Relaxed structures from a DFT study of CH2N adsorbed on Al-terminated θ-CuAl2(001)

They can include metastable forms and reference structures, such as a clean host or a free molecule. Learned potentials proposed many of the starting structures, and made any amorphous part.

A slab (Al64CCu24H2N), relaxed in rev-vdW-DF2 with the first 48 atoms held:
92
Lattice="12.0884 0 0 0 12.0884 0 0 0 22.5" pbc="T T F"
Al 3.979 0.957 6
Al 10.023 0.957 6
Al 0.957 2.065 6
Al 7.001 2.065 6
Al 5.088 3.979 6
Al 11.132 3.979 6
Al 2.065 5.088 6
Al 8.11 5.088 6
Al 3.979 7.001 6
Al 10.023 7.001 6
Al 0.957 8.11 6
Al 7.001 8.11 6
Al 5.088 10.023 6
Al 11.132 10.023 6
Al 2.065 11.132 6
Al 8.11 11.132 6
Cu 0 0 7.218
Cu 6.044 0 7.218
Cu 3.022 3.022 7.218
Cu 9.066 3.022 7.218
Cu 0 6.044 7.218
Cu 6.044 6.044 7.218
Cu 3.022 9.066 7.218
Cu 9.066 9.066 7.218
Al 2.065 0.957 8.435
Al 8.11 0.957 8.435
Al 5.088 2.065 8.435
Al 11.132 2.065 8.435
Al 0.957 3.979 8.435
Al 7.001 3.979 8.435
Al 3.979 5.088 8.435
Al 10.023 5.088 8.435
Al 2.065 7.001 8.435
Al 8.11 7.001 8.435
Al 5.088 8.11 8.435
Al 11.132 8.11 8.435
Al 0.957 10.023 8.435
Al 7.001 10.023 8.435
Al 3.979 11.132 8.435
Al 10.023 11.132 8.435
Cu 0 0 9.653
Cu 6.044 0 9.653
Cu 3.022 3.022 9.653
Cu 9.066 3.022 9.653
Cu 0 6.044 9.653
Cu 6.044 6.044 9.653
Cu 3.022 9.066 9.653
Cu 9.066 9.066 9.653
Al 3.979 0.936 10.821
Al 9.983 0.917 10.817
Al 0.951 2.077 10.823
Al 7.003 2.065 10.794
Al 5.106 3.965 10.819
Al 11.143 3.974 10.824
Al 2.082 5.104 10.812
Al 8.12 5.1 10.813
Al 3.984 7.005 10.844
Al 10.002 7 10.82
Al 0.943 8.129 10.819
Al 6.994 8.132 10.81
Al 5.11 10.016 10.81
Al 11.13 10.025 10.795
Al 2.079 11.142 10.813
Al 8.082 11.104 10.918
Cu 12.085 0.021 12.123
Cu 3.036 3.008 12.125
Cu 9.086 3.019 12.123
Cu 6.036 6.049 12.124
Cu 12.074 6.058 12.125
Cu 3.027 9.057 12.124
Cu 9.056 9.083 12.12
Cu 6.061 12.079 12.12
Al 2.133 0.894 13.091
Al 5.145 2.092 13.098
Al 11.202 2.136 13.097
Al 0.959 3.981 13.115
Al 6.993 3.97 13.11
Al 3.942 5.109 13.098
Al 9.96 5.155 13.092
Al 2.09 6.962 13.097
Al 8.101 7.017 13.124
Al 5.216 8.237 13.064
Al 11.157 8.167 13.097
Al 0.947 10.015 13.108
Al 3.995 11.123 13.124
Al 8.081 1.066 13.164
Al 10.131 11.104 13.165
Al 7.08 10.103 13.449
N 8.913 11.937 14.289
C 8.011 11.035 15.018
H 8.556 10.313 15.649
H 7.292 11.578 15.652

A slab (Al64CCu24H2N), relaxed in rev-vdW-DF2 with the first 48 atoms held:
92
Lattice="12.0884 0 0 0 12.0884 0 0 0 22.5" pbc="T T F"
Al 3.979 0.957 6
Al 10.023 0.957 6
Al 0.957 2.065 6
Al 7.001 2.065 6
Al 5.088 3.979 6
Al 11.132 3.979 6
Al 2.065 5.088 6
Al 8.11 5.088 6
Al 3.979 7.001 6
Al 10.023 7.001 6
Al 0.957 8.11 6
Al 7.001 8.11 6
Al 5.088 10.023 6
Al 11.132 10.023 6
Al 2.065 11.132 6
Al 8.11 11.132 6
Cu 0 0 7.218
Cu 6.044 0 7.218
Cu 3.022 3.022 7.218
Cu 9.066 3.022 7.218
Cu 0 6.044 7.218
Cu 6.044 6.044 7.218
Cu 3.022 9.066 7.218
Cu 9.066 9.066 7.218
Al 2.065 0.957 8.435
Al 8.11 0.957 8.435
Al 5.088 2.065 8.435
Al 11.132 2.065 8.435
Al 0.957 3.979 8.435
Al 7.001 3.979 8.435
Al 3.979 5.088 8.435
Al 10.023 5.088 8.435
Al 2.065 7.001 8.435
Al 8.11 7.001 8.435
Al 5.088 8.11 8.435
Al 11.132 8.11 8.435
Al 0.957 10.023 8.435
Al 7.001 10.023 8.435
Al 3.979 11.132 8.435
Al 10.023 11.132 8.435
Cu 0 0 9.653
Cu 6.044 0 9.653
Cu 3.022 3.022 9.653
Cu 9.066 3.022 9.653
Cu 0 6.044 9.653
Cu 6.044 6.044 9.653
Cu 3.022 9.066 9.653
Cu 9.066 9.066 9.653
Al 4.005 0.973 10.83
Al 10 0.952 10.825
Al 0.939 2.089 10.806
Al 6.953 2.101 10.842
Al 11.127 3.975 10.826
Al 2.091 5.073 10.793
Al 8.117 5.087 10.794
Al 3.975 6.974 10.779
Al 10.027 6.985 10.821
Al 6.984 8.135 10.795
Al 5.093 10.017 10.803
Al 11.152 9.998 10.806
Al 2.091 11.141 10.8
Al 8.109 11.141 10.82
Al 5.083 3.991 10.851
Al 0.965 8.091 10.874
Cu 6.023 0.032 12.147
Cu 12.079 0 12.109
Cu 3.042 2.998 12.124
Cu 6.06 6.08 12.059
Cu 3.004 8.991 12.144
Cu 9.06 9.059 12.112
Cu 9 3.022 12.174
Cu 0.053 6.044 12.158
Al 2.043 0.9 13.088
Al 8.174 0.854 13.079
Al 11.154 2.101 13.1
Al 0.946 3.938 13.11
Al 10.008 5.132 13.113
Al 2.378 6.67 13.069
Al 8.132 6.985 13.092
Al 5.118 8.123 13.104
Al 11.154 8.143 13.111
Al 0.919 9.999 13.102
Al 6.97 9.998 13.108
Al 3.919 11.059 13.102
Al 10.03 11.112 13.12
Al 7.083 4.145 13.237
Al 4.335 4.814 13.415
Al 4.69 1.648 13.502
N 5.638 3.794 14.324
C 5.347 2.612 15.132
H 6.242 2.161 15.59
H 4.595 2.793 15.915

A slab (Al64CCu24H2N), relaxed in rev-vdW-DF2 with the first 48 atoms held:
92
Lattice="12.0884 0 0 0 12.0884 0 0 0 22.5" pbc="T T F"
Al 3.979 0.957 6
Al 10.023 0.957 6
Al 0.957 2.065 6
Al 7.001 2.065 6
Al 5.088 3.979 6
Al 11.132 3.979 6
Al 2.065 5.088 6
Al 8.11 5.088 6
Al 3.979 7.001 6
Al 10.023 7.001 6
Al 0.957 8.11 6
Al 7.001 8.11 6
Al 5.088 10.023 6
Al 11.132 10.023 6
Al 2.065 11.132 6
Al 8.11 11.132 6
Cu 0 0 7.218
Cu 6.044 0 7.218
Cu 3.022 3.022 7.218
Cu 9.066 3.022 7.218
Cu 0 6.044 7.218
Cu 6.044 6.044 7.218
Cu 3.022 9.066 7.218
Cu 9.066 9.066 7.218
Al 2.065 0.957 8.435
Al 8.11 0.957 8.435
Al 5.088 2.065 8.435
Al 11.132 2.065 8.435
Al 0.957 3.979 8.435
Al 7.001 3.979 8.435
Al 3.979 5.088 8.435
Al 10.023 5.088 8.435
Al 2.065 7.001 8.435
Al 8.11 7.001 8.435
Al 5.088 8.11 8.435
Al 11.132 8.11 8.435
Al 0.957 10.023 8.435
Al 7.001 10.023 8.435
Al 3.979 11.132 8.435
Al 10.023 11.132 8.435
Cu 0 0 9.653
Cu 6.044 0 9.653
Cu 3.022 3.022 9.653
Cu 9.066 3.022 9.653
Cu 0 6.044 9.653
Cu 6.044 6.044 9.653
Cu 3.022 9.066 9.653
Cu 9.066 9.066 9.653
Al 3.96 0.936 10.809
Al 0.969 2.088 10.793
Al 6.995 2.09 10.803
Al 5.076 4.001 10.83
Al 11.16 3.976 10.779
Al 2.055 5.082 10.836
Al 8.113 5.092 10.808
Al 3.945 6.956 10.832
Al 10.003 6.981 10.799
Al 0.952 8.124 10.792
Al 6.99 8.108 10.821
Al 5.093 10.002 10.826
Al 11.143 10.029 10.822
Al 2.068 11.129 10.825
Al 8.134 11.15 10.806
Al 10.04 0.966 10.873
Cu 3.05 3.023 12.11
Cu 9.142 3.009 12.144
Cu 12.076 6.055 12.07
Cu 9.073 9.054 12.114
Cu 6.045 12.083 12.113
Cu 12.085 0.052 12.157
Cu 5.997 6.022 12.153
Cu 3.024 9.012 12.169
Al 2.1 0.946 13.113
Al 8.135 0.924 13.103
Al 5.151 2.068 13.088
Al 11.455 2.375 13.071
Al 7.06 3.928 13.108
Al 10.015 5.123 13.102
Al 8.13 6.96 13.104
Al 11.156 8.128 13.092
Al 5.183 8.175 13.083
Al 0.911 10.008 13.112
Al 7.019 10.028 13.12
Al 3.942 11.162 13.101
Al 9.986 11.152 13.112
Al 1.968 7.049 13.192
Al 1.25 4.308 13.396
Al 4.284 4.762 13.465
N 2.353 5.591 14.268
C 3.462 5.307 15.19
H 3.877 6.202 15.676
H 3.23 4.536 15.937

A slab (Al64CCu24H2N), relaxed in rev-vdW-DF2 with the first 48 atoms held:
92
Lattice="12.0884 0 0 0 12.0884 0 0 0 22.5" pbc="T T F"
Al 3.979 0.957 6
Al 10.023 0.957 6
Al 0.957 2.065 6
Al 7.001 2.065 6
Al 5.088 3.979 6
Al 11.132 3.979 6
Al 2.065 5.088 6
Al 8.11 5.088 6
Al 3.979 7.001 6
Al 10.023 7.001 6
Al 0.957 8.11 6
Al 7.001 8.11 6
Al 5.088 10.023 6
Al 11.132 10.023 6
Al 2.065 11.132 6
Al 8.11 11.132 6
Cu 0 0 7.218
Cu 6.044 0 7.218
Cu 3.022 3.022 7.218
Cu 9.066 3.022 7.218
Cu 0 6.044 7.218
Cu 6.044 6.044 7.218
Cu 3.022 9.066 7.218
Cu 9.066 9.066 7.218
Al 2.065 0.957 8.435
Al 8.11 0.957 8.435
Al 5.088 2.065 8.435
Al 11.132 2.065 8.435
Al 0.957 3.979 8.435
Al 7.001 3.979 8.435
Al 3.979 5.088 8.435
Al 10.023 5.088 8.435
Al 2.065 7.001 8.435
Al 8.11 7.001 8.435
Al 5.088 8.11 8.435
Al 11.132 8.11 8.435
Al 0.957 10.023 8.435
Al 7.001 10.023 8.435
Al 3.979 11.132 8.435
Al 10.023 11.132 8.435
Cu 0 0 9.653
Cu 6.044 0 9.653
Cu 3.022 3.022 9.653
Cu 9.066 3.022 9.653
Cu 0 6.044 9.653
Cu 6.044 6.044 9.653
Cu 3.022 9.066 9.653
Cu 9.066 9.066 9.653
Al 5.146 3.921 10.726
Al 0.899 8.168 10.726
Al 3.97 0.954 10.827
Al 7.034 2.034 10.833
Al 0.96 2.091 10.788
Al 11.157 3.982 10.788
Al 8.136 5.093 10.816
Al 3.978 7 10.819
Al 10.021 6.992 10.827
Al 6.981 8.105 10.785
Al 5.083 10.003 10.785
Al 11.1 10.056 10.833
Al 2.071 11.158 10.816
Al 10.025 0.959 10.863
Al 2.055 5.076 10.875
Al 8.098 11.121 10.878
Cu 12.076 0.058 12.146
Cu 3.009 3.045 12.131
Cu 9.124 3.01 12.146
Cu 0.023 6.031 12.131
Cu 6.062 6.056 12.107
Cu 3.034 9.084 12.107
Cu 8.995 9.066 12.164
Cu 6.044 12.017 12.164
Al 4.096 5.001 12.998
Al 1.982 7.115 12.995
Al 8.136 0.923 13.143
Al 2.067 0.987 13.142
Al 5.136 2.077 13.098
Al 11.434 2.367 13.069
Al 7.001 3.94 13.092
Al 10.053 5.089 13.142
Al 8.169 6.923 13.102
Al 11.143 8.158 13.098
Al 6.617 9.639 13.087
Al 0.918 10.022 13.092
Al 3.901 11.191 13.103
Al 9.99 11.158 13.143
Al 4.662 7.683 13.543
Al 1.227 4.249 13.617
N 3.207 6.227 14.141
C 2.339 5.363 15.034
H 2.95 4.716 15.688
H 1.692 5.976 15.684
